Relaxed surfaces of AlCr4 (I4/mmm)

Miller indices refer to the conventional cell with roughly a = 3.0 Å, c = 14.8 Å. A slab's termination, or an adsorbate's site, needn't be the most stable one. Unless it was free, the lattice is the bulk crystal's, which may come from another functional.

A (001) slab (2 Al and 8 Cr atoms, net moment 0.1 μB), relaxed in r2SCAN with the first 5 atoms held:
10
Lattice="2.9906 0 0 0 2.9906 0 0 0 27.6293" pbc="T T F"
Cr 0 0 5.834
Cr 1.495 1.495 7.286
Cr 0 0 8.821
Cr 1.495 1.495 10.231
Al 0 0 11.787
Cr 1.495 1.495 13.347
Cr 0 0 14.752
Cr 1.495 1.495 16.268
Cr 0 0 17.713
Al 1.495 1.495 19.112

A (001) slab with H added as an adsorbate (10 Al, 40 Cr and 1 H atoms, net moment 1.3 μB), relaxed in r2SCAN with the first 25 atoms held:
51
Lattice="2.9906 5.9813 0 -5.9813 2.9906 0 0 0 27.6293" pbc="T T F"
Al -1.495 1.495 6.023
Al -4.486 4.486 6.023
Al -1.495 4.486 6.023
Al 1.495 4.486 6.023
Al -1.495 7.477 6.023
Cr 0 0 7.422
Cr -2.991 2.991 7.422
Cr 0 2.991 7.422
Cr -2.991 5.981 7.422
Cr 0 5.981 7.422
Cr -1.495 1.495 8.867
Cr -4.486 4.486 8.867
Cr -1.495 4.486 8.867
Cr 1.495 4.486 8.867
Cr -1.495 7.477 8.867
Cr 0 0 10.384
Cr -2.991 2.991 10.384
Cr 0 2.991 10.384
Cr -2.991 5.981 10.384
Cr 0 5.981 10.384
Cr -1.495 1.495 11.787
Cr -4.486 4.486 11.787
Cr -1.495 4.486 11.787
Cr 1.495 4.486 11.787
Cr -1.495 7.477 11.787
Al 0.001 0.002 13.346
Al -2.992 2.992 13.346
Al 0.002 2.989 13.346
Al -2.992 5.979 13.346
Al 0 5.981 13.343
Cr -1.497 1.496 14.91
Cr -4.486 4.486 14.927
Cr -1.494 4.486 14.91
Cr 1.496 4.487 14.91
Cr -1.496 7.475 14.91
Cr -5.98 2.992 16.32
Cr -2.992 2.992 16.32
Cr 0.001 2.989 16.32
Cr -2.992 5.98 16.32
Cr 0 5.981 16.317
Cr -1.496 1.494 17.846
Cr -1.495 4.488 17.846
Cr 1.494 4.486 17.846
Cr -1.493 7.476 17.846
Cr -4.486 4.486 17.861
Cr -2.979 2.979 19.312
Cr -0.013 3.002 19.311
Cr -2.98 5.993 19.312
Cr 0 5.982 19.315
Cr 2.978 5.968 19.31
H -4.476 4.489 19.676

A (001) slab with OH added as an adsorbate (10 Al, 40 Cr, 1 H and 1 O atoms, net moment 0.6 μB), relaxed in r2SCAN with the first 25 atoms held:
52
Lattice="2.9906 5.9813 0 -5.9813 2.9906 0 0 0 27.6293" pbc="T T F"
Al -1.495 1.495 6.023
Al -4.486 4.486 6.023
Al -1.495 4.486 6.023
Al 1.495 4.486 6.023
Al -1.495 7.477 6.023
Cr 0 0 7.422
Cr -2.991 2.991 7.422
Cr 0 2.991 7.422
Cr -2.991 5.981 7.422
Cr 0 5.981 7.422
Cr -1.495 1.495 8.867
Cr -4.486 4.486 8.867
Cr -1.495 4.486 8.867
Cr 1.495 4.486 8.867
Cr -1.495 7.477 8.867
Cr 0 0 10.384
Cr -2.991 2.991 10.384
Cr 0 2.991 10.384
Cr -2.991 5.981 10.384
Cr 0 5.981 10.384
Cr -1.495 1.495 11.787
Cr -4.486 4.486 11.787
Cr -1.495 4.486 11.787
Cr 1.495 4.486 11.787
Cr -1.495 7.477 11.787
Al -2.991 2.991 13.347
Al -2.991 5.982 13.347
Al 0 5.98 13.347
Al 0 2.993 13.35
Al -2.99 8.97 13.35
Cr -1.493 1.494 14.909
Cr -4.488 4.487 14.911
Cr -1.495 4.486 14.919
Cr 1.495 4.486 14.923
Cr -1.495 7.476 14.919
Cr -2.991 2.991 16.318
Cr 0.002 3 16.336
Cr -2.99 5.983 16.33
Cr 0 5.979 16.331
Cr -2.991 8.962 16.336
Cr -1.499 1.493 17.816
Cr -4.48 4.487 17.827
Cr -1.484 4.478 17.865
Cr 1.495 4.485 17.887
Cr -1.506 7.487 17.866
Cr -2.99 2.989 19.272
Cr -2.978 5.997 19.307
Cr -0.01 5.968 19.303
Cr -0.006 0.127 19.393
Cr -0.009 2.864 19.39
O -0.095 1.498 20.874
H 0.631 1.498 21.508

A (001) slab (10 Al and 40 Cr atoms, net moment 0.3 μB), relaxed in r2SCAN with the first 25 atoms held:
50
Lattice="2.9906 5.9813 0 -5.9813 2.9906 0 0 0 27.6293" pbc="T T F"
Al -1.495 1.495 6.023
Al -4.486 4.486 6.023
Al -1.495 4.486 6.023
Al 1.495 4.486 6.023
Al -1.495 7.477 6.023
Cr 0 0 7.422
Cr -2.991 2.991 7.422
Cr 0 2.991 7.422
Cr -2.991 5.981 7.422
Cr 0 5.981 7.422
Cr -1.495 1.495 8.867
Cr -4.486 4.486 8.867
Cr -1.495 4.486 8.867
Cr 1.495 4.486 8.867
Cr -1.495 7.477 8.867
Cr 0 0 10.384
Cr -2.991 2.991 10.384
Cr 0 2.991 10.384
Cr -2.991 5.981 10.384
Cr 0 5.981 10.384
Cr -1.495 1.495 11.787
Cr -4.486 4.486 11.787
Cr -1.495 4.486 11.787
Cr 1.495 4.486 11.787
Cr -1.495 7.477 11.787
Al 0 0 13.347
Al -2.991 2.991 13.347
Al 0 2.991 13.347
Al -2.991 5.982 13.348
Al 0 5.981 13.348
Cr -1.496 1.495 14.917
Cr -4.485 4.486 14.917
Cr -1.496 4.486 14.918
Cr 1.495 4.486 14.918
Cr -1.495 7.477 14.918
Cr -2.991 2.991 16.326
Cr 0 2.992 16.326
Cr -2.99 5.981 16.327
Cr -0.001 5.981 16.327
Cr 2.99 5.98 16.326
Cr -1.496 1.495 17.857
Cr -4.485 4.487 17.858
Cr -1.495 4.485 17.861
Cr 1.495 4.486 17.861
Cr -1.497 7.478 17.861
Cr 0 0.004 19.313
Cr -2.991 2.991 19.312
Cr 0 2.986 19.313
Cr -2.99 5.982 19.313
Cr 0 5.981 19.313
